Relaxed structures from a DFT study of interstitial Li at the single Shockley stacking fault (3,1) on (0001) in SiC (P63mc)

They can include metastable forms and reference structures, such as a clean host or a free molecule. Learned potentials proposed many of the starting structures, and made any amorphous part.

A guest at one site (C144LiSi144, charge +1), relaxed in r2SCAN:
289
Lattice="9.233 -5.3307 0 0 10.6614 0 -1.5388 -0.8884 30.2307" pbc="T T T"
Si 4.617 -2.666 0.002
Si 7.695 -2.666 0.002
Si 0.001 -0.001 0.002
Si 3.078 -0.001 0.002
Si 6.156 -0.001 0.002
Si 1.539 2.664 0.002
Si 4.617 2.664 0.002
Si 7.695 2.664 0.002
Si 0.001 5.33 0.002
Si 3.078 5.33 0.002
Si 6.156 5.33 0.002
Si 1.539 7.995 0.002
C 4.617 -2.666 1.895
C 7.695 -2.666 1.895
C 0.001 -0.001 1.895
C 3.078 -0.001 1.895
C 6.156 -0.001 1.895
C 1.539 2.664 1.895
C 4.617 2.664 1.895
C 7.695 2.665 1.895
C 0.001 5.33 1.895
C 3.078 5.33 1.895
C 6.156 5.33 1.895
C 1.539 7.995 1.895
Si 7.695 -4.443 2.517
Si 3.078 -1.778 2.517
Si 6.156 -1.778 2.517
Si 1.539 0.888 2.517
Si 4.617 0.888 2.517
Si 7.695 0.888 2.517
Si 0.001 3.553 2.517
Si 3.078 3.553 2.517
Si 6.156 3.553 2.517
Si 1.539 6.218 2.517
Si 4.617 6.218 2.517
Si 0.001 8.884 2.517
C 7.695 -4.443 4.406
C 3.078 -1.778 4.406
C 6.156 -1.778 4.406
C 1.539 0.888 4.407
C 4.617 0.888 4.406
C 7.695 0.888 4.406
C 0.001 3.553 4.406
C 3.078 3.553 4.406
C 6.156 3.553 4.406
C 1.539 6.218 4.406
C 4.617 6.218 4.406
C 0.001 8.884 4.406
Si 6.156 -3.555 5.033
Si 1.539 -0.889 5.033
Si 4.617 -0.889 5.033
Si 7.695 -0.889 5.033
Si 0.001 1.776 5.033
Si 3.078 1.776 5.033
Si 6.156 1.776 5.033
Si 1.539 4.441 5.033
Si 4.617 4.441 5.033
Si 7.695 4.441 5.033
Si 0 7.107 5.033
Si 3.078 7.107 5.033
C 6.156 -3.555 6.93
C 1.539 -0.889 6.931
C 4.617 -0.889 6.93
C 7.695 -0.889 6.93
C 0.001 1.776 6.931
C 3.078 1.776 6.931
C 6.156 1.776 6.93
C 1.539 4.441 6.93
C 4.617 4.441 6.93
C 7.695 4.441 6.93
C 0 7.107 6.93
C 3.078 7.107 6.93
Si 7.695 -4.443 7.547
Si 3.078 -1.778 7.547
Si 6.156 -1.778 7.547
Si 1.539 0.888 7.548
Si 4.617 0.887 7.547
Si 7.695 0.888 7.546
Si 0.001 3.553 7.547
Si 3.078 3.553 7.547
Si 6.156 3.553 7.547
Si 1.539 6.219 7.547
Si 4.617 6.218 7.546
Si 0 8.884 7.547
C 7.694 -4.443 9.442
C 3.079 -1.778 9.442
C 6.156 -1.778 9.44
C 1.539 0.888 9.443
C 4.617 0.887 9.442
C 7.695 0.888 9.44
C 0.001 3.553 9.442
C 3.078 3.553 9.442
C 6.155 3.553 9.44
C 1.539 6.219 9.44
C 4.617 6.218 9.44
C 0 8.884 9.442
Si 4.619 -2.667 10.063
Si 7.694 -2.666 10.063
Si 0 -0.001 10.064
Si 3.079 -0.001 10.064
Si 6.157 -0.002 10.063
Si 1.539 2.665 10.064
Si 4.617 2.665 10.063
Si 7.693 2.664 10.063
Si 0.001 5.332 10.063
Si 3.078 5.332 10.063
Si 6.154 5.329 10.063
Si 1.539 7.995 10.063
C 4.62 -2.668 11.963
C 7.694 -2.666 11.965
C -0.001 -0.002 11.968
C 3.079 -0.001 11.968
C 6.159 -0.003 11.963
C 1.539 2.666 11.968
C 4.617 2.665 11.965
C 7.692 2.663 11.963
C 0.001 5.333 11.963
C 3.078 5.333 11.963
C 6.153 5.328 11.963
C 1.539 7.995 11.965
Si 7.688 -4.444 12.573
Si 3.083 -1.783 12.573
Si 6.156 -1.778 12.583
Si 1.539 0.888 12.573
Si 4.624 0.886 12.573
Si 7.695 0.888 12.582
Si -0.002 3.559 12.573
Si 3.08 3.559 12.573
Si 6.156 3.553 12.583
Si 1.539 6.219 12.583
Si 4.617 6.218 12.582
Si -0.004 8.879 12.573
C 7.678 -4.446 14.471
C 3.09 -1.791 14.471
C 6.155 -1.777 14.481
C 1.539 0.888 14.477
C 4.634 0.884 14.471
C 7.695 0.888 14.479
C -0.005 3.569 14.471
C 3.084 3.569 14.471
C 6.157 3.554 14.481
C 1.539 6.217 14.481
C 4.617 6.218 14.479
C -0.011 8.87 14.471
Si 6.145 -3.552 15.106
Si 1.539 -0.957 15.057
Si 4.62 -0.891 15.105
Si 7.687 -0.881 15.106
Si -0.058 1.81 15.057
Si 3.137 1.81 15.057
Si 6.166 1.778 15.106
Si 1.539 4.445 15.105
Si 4.624 4.449 15.106
Si 7.692 4.439 15.105
Si -0.003 7.096 15.106
Si 3.081 7.096 15.106
Li 1.539 0.888 16.367
C 6.159 -3.559 16.997
C 1.54 -0.892 17
C 4.634 -0.899 16.999
C 7.701 -0.89 16.997
C -0.002 1.777 17
C 3.081 1.777 17
C 6.153 1.771 16.997
C 4.612 4.441 16.997
C 7.678 4.432 16.999
C 1.54 4.461 16.999
C -0.002 7.112 16.997
C 3.081 7.112 16.997
Si 4.624 -2.674 17.638
Si 7.688 -2.662 17.638
Si 6.166 -0.003 17.638
Si 4.624 2.669 17.638
Si 7.688 2.657 17.638
Si -0.003 5.34 17.638
Si 3.082 5.34 17.638
Si 6.146 5.328 17.638
Si 1.54 7.987 17.638
Si -0.058 -0.035 17.684
Si 3.137 -0.035 17.684
Si 1.539 2.732 17.684
C 4.619 -2.667 19.528
C 7.696 -2.667 19.526
C -0.005 -0.004 19.546
C 3.084 -0.004 19.546
C 6.158 -0.002 19.528
C 1.54 2.671 19.546
C 4.616 2.664 19.526
C 7.693 2.664 19.528
C 0.001 5.332 19.528
C 3.078 5.332 19.528
C 6.155 5.328 19.528
C 1.54 7.996 19.526
Si 6.156 -3.557 20.165
Si 1.54 -0.895 20.173
Si 4.628 -0.895 20.176
Si 7.697 -0.888 20.165
Si -0.004 1.779 20.173
Si 3.084 1.779 20.173
Si 6.156 1.774 20.165
Si 4.616 4.442 20.165
Si 7.685 4.435 20.176
Si 1.54 4.453 20.176
Si -0.001 7.108 20.165
Si 3.08 7.108 20.165
C 6.157 -3.555 22.053
C 1.54 -0.89 22.056
C 4.62 -0.891 22.058
C 7.696 -0.89 22.053
C 0.001 1.776 22.056
C 3.079 1.776 22.056
C 6.156 1.775 22.053
C 1.54 4.444 22.058
C 4.616 4.441 22.053
C 7.693 4.44 22.058
C 0.001 7.107 22.053
C 3.079 7.107 22.053
Si 4.618 -2.668 22.686
Si 7.694 -2.666 22.685
Si 0 -0.002 22.686
Si 3.08 -0.002 22.686
Si 6.158 -0.001 22.686
Si 1.54 2.666 22.686
Si 4.618 2.665 22.685
Si 7.694 2.663 22.686
Si 0 5.331 22.686
Si 3.079 5.331 22.686
Si 6.154 5.33 22.686
Si 1.54 7.994 22.685
C 4.617 -2.667 24.567
C 7.695 -2.666 24.566
C 0.001 -0.001 24.567
C 3.079 -0.001 24.567
C 6.157 -0.001 24.567
C 1.54 2.665 24.567
C 4.617 2.665 24.566
C 7.695 2.664 24.567
C 0 5.33 24.567
C 3.079 5.33 24.567
C 6.156 5.33 24.567
C 1.54 7.995 24.566
Si 7.694 -4.443 25.201
Si 3.079 -1.778 25.201
Si 6.156 -1.778 25.202
Si 1.54 0.888 25.202
Si 4.618 0.888 25.201
Si 7.695 0.887 25.202
Si 0 3.553 25.201
Si 3.079 3.553 25.201
Si 6.156 3.553 25.202
Si 1.54 6.218 25.202
Si 4.617 6.218 25.202
Si 0.001 8.883 25.201
C 7.695 -4.443 27.091
C 3.078 -1.778 27.091
C 6.156 -1.778 27.091
C 1.54 0.888 27.091
C 4.617 0.888 27.091
C 7.695 0.888 27.092
C 0.001 3.553 27.091
C 3.078 3.553 27.091
C 6.156 3.553 27.091
C 1.54 6.218 27.091
C 4.617 6.218 27.092
C 0.001 8.883 27.091
Si 4.617 -2.666 27.717
Si 7.695 -2.666 27.717
Si 0.001 -0.001 27.717
Si 3.078 -0.001 27.717
Si 6.156 -0.001 27.717
Si 1.54 2.664 27.717
Si 4.617 2.664 27.717
Si 7.695 2.664 27.717
Si 0.001 5.33 27.717
Si 3.078 5.33 27.717
Si 6.156 5.33 27.717
Si 1.54 7.995 27.717
C 4.617 -2.666 29.602
C 7.695 -2.666 29.602
C 0.001 -0.001 29.602
C 3.078 -0.001 29.602
C 6.156 -0.001 29.602
C 1.539 2.664 29.602
C 4.617 2.664 29.602
C 7.695 2.665 29.602
C 0.001 5.33 29.602
C 3.078 5.33 29.602
C 6.156 5.33 29.602
C 1.539 7.995 29.602

A guest at one site (C144LiSi144, charge +1), relaxed in r2SCAN:
289
Lattice="9.233 -5.3307 0 0 10.6614 0 -1.5388 -0.8884 30.2307" pbc="T T T"
Si 6.158 -0.001 0
Si 3.078 5.333 0
Si 9.231 5.33 0
Li 3.078 1.777 1.112
C 4.618 -2.661 1.892
C 7.698 -2.668 1.892
C -0.015 -0.009 1.896
C 3.078 -0.002 1.887
C 6.171 -0.009 1.896
C 1.537 2.666 1.887
C 4.619 2.666 1.887
C 7.692 2.662 1.892
C 0.005 5.33 1.892
C 3.078 5.348 1.896
C 6.151 5.33 1.892
C 1.538 8 1.892
Si 7.686 -4.443 2.526
Si 3.078 -1.782 2.526
Si 6.161 -1.784 2.526
Si 7.703 0.887 2.526
Si -0.004 3.557 2.526
Si 6.16 3.557 2.526
Si 1.536 6.227 2.526
Si 4.62 6.227 2.526
Si -0.005 8.878 2.526
Si 1.491 0.861 2.561
Si 4.665 0.861 2.562
Si 3.078 3.61 2.561
C 7.693 -4.442 4.409
C 3.078 -1.775 4.408
C 6.157 -1.778 4.409
C 1.535 0.886 4.422
C 4.621 0.886 4.422
C 7.696 0.888 4.409
C 0.002 3.553 4.408
C 3.078 3.558 4.422
C 6.154 3.553 4.408
C 1.539 6.221 4.409
C 4.617 6.221 4.409
C -0.001 8.883 4.409
Si 6.156 -3.554 5.049
Si 7.694 -0.888 5.047
Si 7.695 4.442 5.047
Si 0 7.108 5.049
Si 3.078 7.107 5.047
Si 1.537 -0.895 5.054
Si 4.619 -0.896 5.054
Si -0.007 1.779 5.054
Si 3.078 1.777 5.051
Si 6.163 1.779 5.054
Si 1.534 4.447 5.054
Si 4.622 4.447 5.054
C 6.156 -3.554 6.937
C 1.539 -0.89 6.938
C 4.617 -0.89 6.938
C 7.695 -0.888 6.935
C -0.001 1.777 6.938
C 3.078 1.777 6.935
C 6.157 1.777 6.938
C 1.538 4.443 6.938
C 4.618 4.443 6.938
C 7.694 4.442 6.935
C 0 7.108 6.937
C 3.078 7.108 6.935
Si 7.693 -4.443 7.567
Si 3.078 -1.778 7.568
Si 6.156 -1.778 7.567
Si 1.538 0.888 7.567
Si 4.617 0.888 7.567
Si 7.695 0.888 7.567
Si -0.001 3.554 7.568
Si 3.078 3.555 7.567
Si 6.157 3.554 7.568
Si 1.539 6.22 7.567
Si 4.617 6.22 7.567
Si -0.001 8.884 7.567
C 7.694 -4.442 9.449
C 3.078 -1.777 9.449
C 6.156 -1.777 9.449
C 1.539 0.888 9.448
C 4.617 0.888 9.448
C 7.695 0.888 9.449
C 0 3.554 9.449
C 3.078 3.554 9.448
C 6.156 3.554 9.449
C 1.539 6.219 9.449
C 4.617 6.219 9.449
C 0 8.884 9.449
Si 4.617 -2.665 10.084
Si 7.694 -2.665 10.084
Si 0 0 10.083
Si 3.078 0 10.083
Si 6.156 0 10.083
Si 1.539 2.665 10.083
Si 4.617 2.665 10.083
Si 7.694 2.665 10.084
Si 0 5.331 10.084
Si 3.078 5.331 10.083
Si 6.155 5.331 10.084
Si 1.539 7.996 10.084
C 4.617 -2.665 11.973
C 7.694 -2.665 11.973
C 0 0 11.973
C 3.078 0 11.973
C 6.155 0 11.973
C 1.539 2.665 11.973
C 4.617 2.665 11.973
C 7.694 2.665 11.973
C 0 5.331 11.973
C 3.078 5.331 11.973
C 6.155 5.331 11.973
C 1.539 7.996 11.973
Si 7.694 -4.442 12.599
Si 3.078 -1.777 12.599
Si 6.156 -1.777 12.599
Si 1.539 0.888 12.599
Si 4.617 0.888 12.599
Si 7.694 0.888 12.599
Si 0 3.554 12.599
Si 3.078 3.554 12.599
Si 6.156 3.554 12.599
Si 1.539 6.219 12.599
Si 4.617 6.219 12.599
Si 0 8.885 12.599
C 7.694 -4.442 14.486
C 3.078 -1.777 14.486
C 6.156 -1.777 14.486
C 1.539 0.889 14.486
C 4.617 0.889 14.486
C 7.694 0.888 14.486
C 0 3.554 14.486
C 3.078 3.554 14.486
C 6.156 3.554 14.486
C 1.539 6.219 14.486
C 4.617 6.219 14.486
C 0 8.885 14.486
Si 6.156 -3.554 15.111
Si 1.539 -0.888 15.111
Si 4.617 -0.888 15.111
Si 7.694 -0.888 15.111
Si 0 1.777 15.111
Si 3.078 1.777 15.111
Si 6.156 1.777 15.111
Si 1.539 4.442 15.111
Si 4.617 4.442 15.111
Si 7.694 4.442 15.111
Si 0 7.108 15.111
Si 3.078 7.108 15.111
C 6.156 -3.554 17
C 1.539 -0.888 17
C 4.617 -0.888 17
C 7.694 -0.888 17
C 0 1.777 17
C 3.078 1.777 17
C 6.156 1.777 17
C 1.539 4.442 17
C 4.617 4.442 17
C 7.694 4.442 17
C 0 7.108 17
C 3.078 7.108 17
Si 4.617 -2.665 17.628
Si 7.694 -2.665 17.628
Si 0 0 17.628
Si 3.078 0 17.628
Si 6.156 0 17.628
Si 1.539 2.665 17.628
Si 4.617 2.665 17.628
Si 7.694 2.665 17.628
Si 0 5.331 17.628
Si 3.078 5.331 17.628
Si 6.156 5.331 17.628
Si 1.539 7.996 17.628
C 4.617 -2.665 19.523
C 7.695 -2.665 19.523
C 0 0 19.523
C 3.078 0 19.523
C 6.156 0 19.523
C 1.539 2.665 19.523
C 4.617 2.665 19.523
C 7.695 2.665 19.523
C 0 5.331 19.523
C 3.078 5.331 19.523
C 6.156 5.331 19.523
C 1.539 7.996 19.523
Si 6.156 -3.554 20.148
Si 1.539 -0.888 20.148
Si 4.617 -0.888 20.148
Si 7.694 -0.888 20.148
Si 0 1.777 20.148
Si 3.078 1.777 20.148
Si 6.156 1.777 20.148
Si 1.539 4.442 20.148
Si 4.617 4.442 20.148
Si 7.695 4.442 20.148
Si 0 7.108 20.148
Si 3.078 7.108 20.148
C 6.156 -3.553 22.045
C 1.539 -0.889 22.046
C 4.617 -0.888 22.046
C 7.694 -0.888 22.045
C 0 1.777 22.046
C 3.078 1.777 22.046
C 6.156 1.777 22.045
C 1.539 4.442 22.046
C 4.617 4.442 22.045
C 7.695 4.442 22.046
C 0.001 7.107 22.045
C 3.078 7.107 22.045
Si 4.616 -2.666 22.663
Si 7.694 -2.665 22.663
Si 0 0 22.663
Si 3.078 0 22.663
Si 6.156 0.001 22.663
Si 1.539 2.665 22.663
Si 4.617 2.666 22.663
Si 7.695 2.665 22.663
Si 0 5.33 22.663
Si 3.078 5.33 22.663
Si 6.156 5.331 22.663
Si 1.539 7.996 22.663
C 4.616 -2.666 24.557
C 7.694 -2.665 24.558
C 0 0 24.558
C 3.078 0 24.558
C 6.155 0.001 24.557
C 1.539 2.665 24.558
C 4.618 2.666 24.558
C 7.696 2.665 24.557
C -0.001 5.33 24.557
C 3.079 5.33 24.557
C 6.156 5.332 24.557
C 1.539 7.995 24.558
Si 7.694 -4.442 25.18
Si 3.078 -1.777 25.18
Si 6.153 -1.775 25.178
Si 1.539 0.888 25.18
Si 4.617 0.888 25.18
Si 7.694 0.888 25.181
Si 0 3.554 25.18
Si 3.078 3.554 25.18
Si 6.159 3.555 25.178
Si 1.539 6.216 25.178
Si 4.617 6.219 25.181
Si 0 8.884 25.18
C 7.695 -4.441 27.084
C 3.076 -1.777 27.084
C 6.149 -1.773 27.077
C 1.539 0.888 27.083
C 4.616 0.89 27.084
C 7.694 0.888 27.084
C -0.001 3.553 27.084
C 3.079 3.553 27.084
C 6.163 3.558 27.077
C 1.539 6.211 27.077
C 4.617 6.219 27.084
C 0.002 8.884 27.084
Si 4.615 -2.666 27.7
Si 7.684 -2.659 27.681
Si 0.001 0.001 27.696
Si 3.077 0.001 27.696
Si 6.155 0.002 27.7
Si 1.539 2.664 27.696
Si 4.628 2.672 27.681
Si 7.697 2.665 27.7
Si -0.001 5.329 27.7
Si 3.079 5.329 27.7
Si 6.157 5.333 27.7
Si 1.539 7.984 27.681
C 4.609 -2.664 29.596
C 7.657 -2.644 29.576
C 0.007 0.004 29.605
C 3.071 0.004 29.605
C 6.151 0.006 29.596
C 1.539 2.657 29.605
C 4.655 2.687 29.576
C 7.702 2.667 29.596
C -0.002 5.323 29.596
C 3.08 5.323 29.596
C 6.161 5.336 29.596
C 1.539 7.953 29.576
Si 6.14 -3.553 30.228
Si 1.539 -0.975 30.171
Si 7.686 -0.876 30.228
Si -0.074 1.82 30.171
Si 3.153 1.82 30.171
Si 6.171 1.778 30.228
Si 4.625 4.455 30.228
Si -0.007 7.094 30.228
Si 3.085 7.094 30.228

A guest at one site (C144LiSi144, charge +1), relaxed in r2SCAN:
289
Lattice="9.233 -5.3307 0 0 10.6614 0 -1.5388 -0.8884 30.2307" pbc="T T T"
Si 4.617 -2.666 0.006
Si 7.695 -2.665 0.007
Si 0.001 0.001 0.006
Si 3.075 -0.001 0.004
Si 6.158 -0.001 0.004
Si 1.537 2.664 0.004
Si 7.697 2.664 0.004
Si 0 5.331 0.006
Si 3.078 5.334 0.004
Si 6.156 5.334 0.004
Si 1.539 7.996 0.007
Si 4.617 2.665 0.154
C 4.617 -2.667 1.895
C 7.695 -2.665 1.895
C 0.002 0.001 1.895
C 3.08 0.001 1.896
C 6.154 0.001 1.896
C 1.541 2.667 1.896
C 7.693 2.667 1.896
C -0.001 5.331 1.895
C 3.078 5.328 1.896
C 6.156 5.328 1.896
C 1.539 7.996 1.895
C 4.617 2.665 1.969
Si 7.697 -4.441 2.527
Si 3.078 -1.779 2.527
Si 6.155 -1.779 2.527
Si 1.539 0.888 2.527
Si 7.695 0.888 2.527
Si -0.001 3.555 2.527
Si 1.537 6.22 2.527
Si 4.617 6.219 2.527
Si 0.002 8.886 2.527
Si 4.617 0.869 2.551
Si 3.061 3.564 2.551
Si 6.173 3.564 2.551
C 7.695 -4.442 4.409
C 3.078 -1.777 4.409
C 6.156 -1.777 4.409
C 1.54 0.889 4.409
C 4.617 0.884 4.422
C 7.694 0.889 4.409
C 0 3.554 4.409
C 3.074 3.556 4.422
C 6.16 3.556 4.422
C 1.539 6.219 4.409
C 4.617 6.219 4.409
C 0.001 8.885 4.409
Si 6.156 -3.554 5.046
Si 1.54 -0.889 5.046
Si 7.694 -0.889 5.046
Si 0 1.778 5.046
Si 0 7.108 5.046
Si 3.078 7.107 5.046
Si 4.617 -0.893 5.052
Si 3.076 1.776 5.052
Si 6.158 1.776 5.052
Si 1.535 4.445 5.052
Si 4.617 4.445 5.052
Si 7.699 4.445 5.052
C 6.156 -3.554 6.935
C 1.54 -0.888 6.935
C 4.617 -0.89 6.939
C 7.694 -0.888 6.935
C 0.001 1.777 6.935
C 3.078 1.777 6.939
C 6.156 1.777 6.939
C 1.538 4.443 6.939
C 4.617 4.443 6.939
C 7.696 4.443 6.939
C 0 7.108 6.935
C 3.078 7.107 6.935
Si 7.695 -4.441 7.564
Si 3.078 -1.778 7.564
Si 6.156 -1.778 7.564
Si 1.539 0.888 7.564
Si 4.617 0.888 7.565
Si 7.695 0.888 7.564
Si -0.001 3.554 7.564
Si 3.077 3.554 7.565
Si 6.156 3.554 7.565
Si 1.539 6.22 7.564
Si 4.617 6.22 7.564
Si 0.001 8.885 7.564
C 7.695 -4.442 9.448
C 3.078 -1.777 9.448
C 6.156 -1.777 9.448
C 1.539 0.888 9.448
C 4.617 0.888 9.449
C 7.695 0.888 9.448
C 0 3.554 9.448
C 3.078 3.554 9.449
C 6.156 3.554 9.449
C 1.539 6.219 9.448
C 4.617 6.219 9.448
C 0.001 8.884 9.448
Si 4.617 -2.665 10.081
Si 7.695 -2.665 10.081
Si 0 0 10.081
Si 3.078 0 10.08
Si 6.156 0 10.081
Si 1.539 2.665 10.081
Si 4.617 2.665 10.081
Si 7.695 2.665 10.08
Si 0.001 5.331 10.081
Si 3.078 5.331 10.081
Si 6.156 5.331 10.081
Si 1.539 7.996 10.081
C 4.617 -2.665 11.973
C 7.695 -2.665 11.973
C 0 0 11.973
C 3.078 0 11.972
C 6.156 0 11.973
C 1.539 2.665 11.973
C 4.617 2.665 11.973
C 7.695 2.665 11.973
C 0 5.331 11.973
C 3.078 5.331 11.973
C 6.156 5.331 11.973
C 1.539 7.996 11.973
Si 7.695 -4.442 12.596
Si 3.078 -1.777 12.596
Si 6.156 -1.777 12.596
Si 1.539 0.888 12.596
Si 4.617 0.888 12.596
Si 7.695 0.888 12.596
Si 0 3.554 12.596
Si 3.078 3.554 12.596
Si 6.156 3.554 12.596
Si 1.539 6.219 12.596
Si 4.617 6.219 12.596
Si 0 8.884 12.596
C 7.695 -4.442 14.485
C 3.078 -1.777 14.485
C 6.156 -1.777 14.485
C 1.539 0.888 14.485
C 4.617 0.888 14.485
C 7.695 0.888 14.485
C 0 3.554 14.485
C 3.078 3.554 14.485
C 6.156 3.554 14.485
C 1.539 6.219 14.485
C 4.617 6.219 14.485
C 0 8.884 14.485
Si 6.156 -3.554 15.108
Si 1.539 -0.888 15.108
Si 4.617 -0.888 15.108
Si 7.694 -0.888 15.108
Si 0.001 1.777 15.108
Si 3.078 1.777 15.108
Si 6.156 1.777 15.108
Si 1.539 4.442 15.108
Si 4.617 4.442 15.108
Si 7.695 4.442 15.108
Si 0 7.108 15.108
Si 3.078 7.107 15.108
C 6.156 -3.554 16.999
C 1.539 -0.888 16.999
C 4.617 -0.888 16.999
C 7.694 -0.888 16.998
C 0.001 1.777 16.999
C 3.078 1.777 16.999
C 6.155 1.777 16.999
C 1.539 4.442 16.999
C 4.617 4.442 16.999
C 7.695 4.442 16.998
C 0 7.108 16.999
C 3.078 7.107 16.998
Si 4.617 -2.665 17.624
Si 7.695 -2.665 17.624
Si 0.001 0 17.624
Si 3.078 0 17.625
Si 6.156 0 17.624
Si 1.539 2.665 17.625
Si 4.617 2.665 17.625
Si 7.694 2.665 17.624
Si 0 5.33 17.624
Si 3.078 5.33 17.624
Si 6.156 5.33 17.624
Si 1.539 7.996 17.624
C 4.617 -2.665 19.521
C 7.695 -2.665 19.521
C 0.001 0 19.522
C 3.078 0 19.523
C 6.155 0 19.522
C 1.54 2.665 19.523
C 4.617 2.665 19.523
C 7.694 2.666 19.521
C 0 5.33 19.521
C 3.078 5.33 19.522
C 6.156 5.33 19.521
C 1.54 7.996 19.521
Si 6.156 -3.554 20.141
Si 1.539 -0.888 20.144
Si 4.617 -0.888 20.144
Si 7.694 -0.888 20.143
Si 0.001 1.777 20.144
Si 3.078 1.777 20.147
Si 6.156 1.777 20.144
Si 1.539 4.442 20.144
Si 4.617 4.442 20.144
Si 7.695 4.443 20.143
Si 0 7.108 20.141
Si 3.078 7.107 20.143
C 6.156 -3.554 22.038
C 1.539 -0.889 22.045
C 4.617 -0.889 22.045
C 7.693 -0.888 22.043
C 0 1.777 22.045
C 3.078 1.777 22.049
C 6.156 1.777 22.045
C 1.539 4.442 22.045
C 4.617 4.442 22.045
C 7.696 4.443 22.043
C 0 7.108 22.038
C 3.078 7.106 22.043
Si 4.618 -2.668 22.655
Si 7.692 -2.665 22.655
Si 0.001 0 22.661
Si 3.078 -0.001 22.662
Si 6.155 0 22.661
Si 1.538 2.666 22.662
Si 4.618 2.666 22.662
Si 7.697 2.665 22.655
Si -0.001 5.333 22.655
Si 3.078 5.33 22.661
Si 6.157 5.333 22.655
Si 1.538 7.993 22.655
C 4.62 -2.671 24.549
C 7.688 -2.665 24.549
C 7.701 2.666 24.549
C -0.003 5.336 24.549
C 6.16 5.336 24.549
C 1.537 7.99 24.549
C 0.002 0.001 24.559
C 3.078 -0.005 24.563
C 6.154 0.001 24.559
C 1.535 2.668 24.563
C 4.621 2.668 24.563
C 3.078 5.328 24.559
Si 7.697 -4.438 25.18
Si 3.078 -1.796 25.157
Si 6.151 -1.777 25.18
Si 1.539 0.888 25.181
Si 4.617 0.888 25.181
Si 7.692 0.892 25.18
Si -0.016 3.563 25.157
Si 3.078 3.554 25.181
Si 6.172 3.563 25.157
Si 1.537 6.215 25.18
Si 4.619 6.215 25.18
Si 0.005 8.885 25.18
C 7.704 -4.43 27.081
C 3.078 -1.848 27.058
C 6.14 -1.775 27.081
C 1.552 0.896 27.093
C 4.604 0.896 27.093
C 7.685 0.901 27.081
C 3.078 3.539 27.093
C -0.061 3.589 27.058
C 6.217 3.589 27.058
C 1.534 6.205 27.081
C 4.623 6.205 27.081
C 0.016 8.887 27.081
Si 4.627 -2.691 27.711
Si 7.668 -2.661 27.711
Si 3.078 -0.139 27.655
Si 0.003 0.002 27.713
Si 6.153 0.002 27.714
Si 1.419 2.735 27.655
Si 4.737 2.735 27.655
Si 7.722 2.669 27.711
Si 3.078 5.328 27.713
Si -0.016 5.352 27.711
Si 6.173 5.352 27.711
Si 1.529 7.971 27.711
Li 3.078 1.777 28.348
C 4.615 -2.666 29.596
C 7.694 -2.664 29.596
C 0.001 0 29.599
C 3.078 0.013 29.587
C 6.156 0 29.599
C 1.55 2.659 29.587
C 4.606 2.659 29.587
C 7.695 2.667 29.596
C -0.001 5.33 29.596
C 3.078 5.331 29.599
C 6.157 5.33 29.596
C 1.541 7.995 29.596
